Crystal record: HfAgSn2 (P4/mmm)

This crystal was built from ScAgSn2 (P4/mmm; itself a constructed crystal) by replacing Sc by Hf.

How was it computed?
Structure relaxed by r2SCAN in our DFT code. Relaxed separately: PBEsol (our DFT code).

Computing times, on virtual CPUs of a shared AMD EPYC server
Method | k-points | One run
r2SCAN (our DFT code) | 8×8×9 | 38 s on 1 CPU
r2SCAN (VASP) | 8×8×9 | not given
PBEsol (our DFT code) | 8×8×9 | 28 s on 1 CPU
r2SCAN+rVV10 (VASP) | 8×8×9 | not given
rMS-RPBEl (VASP) | 8×8×9 | not given
HSE06 (our DFT code) | 7×7×7 | 31 s on 4 CPUs
One run is the wall time to compute the 4-atom cell from scratch, at fixed geometry with those k-points, plus any analysis of its bands, orbitals and charges, which differs between methods.

The plasma energy is the unscreened one, from the bands' slopes on the Fermi surface, which was sampled on a fine grid of its own, and not on the k-mesh. It is not the plasmon's energy, which is shifted by transitions between bands. Among metals that have been measured, Drude fits to optical data mostly come within 10% of such values for simple and noble metals. They are up to about 40% lower for transition metals and their compounds, and lower still for strongly correlated ones. The mean over directions is a root mean square. Spin-orbit coupling can matter with Hf: in tests on metals with 5d elements, it lowered the plasma energy by 5% typically and 17% at most. The product ρλ of resistivity and mean free path follows from the Fermi surface alone, which was sampled on a fine grid of its own, and not on the k-mesh. It assumes one mean free path λ for all electrons, and gives neither ρ nor λ by itself. The smaller it is, the less resistivity a thin film's or wire's surfaces add. As a guide to real films it is rough: among metals that have been measured, fits to resistivity against thickness match it for some, and are larger for most, at times tenfold. The mean over directions is a harmonic one. Spin-orbit coupling can matter with Hf: in tests on W and Pt, it raised ρλ by 10 to 25%.

Where are the atoms?
data_HfAgSn2
_symmetry_space_group_name_H-M 'P4/mmm'
_symmetry_Int_Tables_number 123
_cell_length_a 4.585
_cell_length_b 4.585
_cell_length_c 4.038
_cell_angle_alpha 90
_cell_angle_beta 90
_cell_angle_gamma 90
loop_
_atom_site_label
_atom_site_fract_x
_atom_site_fract_y
_atom_site_fract_z
Hf1 0 0 0
Ag1 0.5 0.5 0
Sn1 0 0.5 0.5

What is known of its stability?
At 0 K, PBEsol finds no imaginary vibration in a supercell of 108 atoms.

What does the calculation predict?
Formation energy (eV/atom): r2SCAN gives −0.061, PBEsol gives −0.178
Volume per atom (Å³): r2SCAN gives 21.22, PBEsol gives 20.66
Drude plasma energy (mean over directions), in eV: r2SCAN gives 5.75, PBEsol gives 5.61
Resistivity times mean free path, ρλ (mean over directions), in 10⁻¹⁶ Ω m²: r2SCAN gives 12.2, PBEsol gives 12.4

It has no band gap in r2SCAN, and the states at the Fermi level are mainly Hf d and Sn p. It has none in HSE06 either.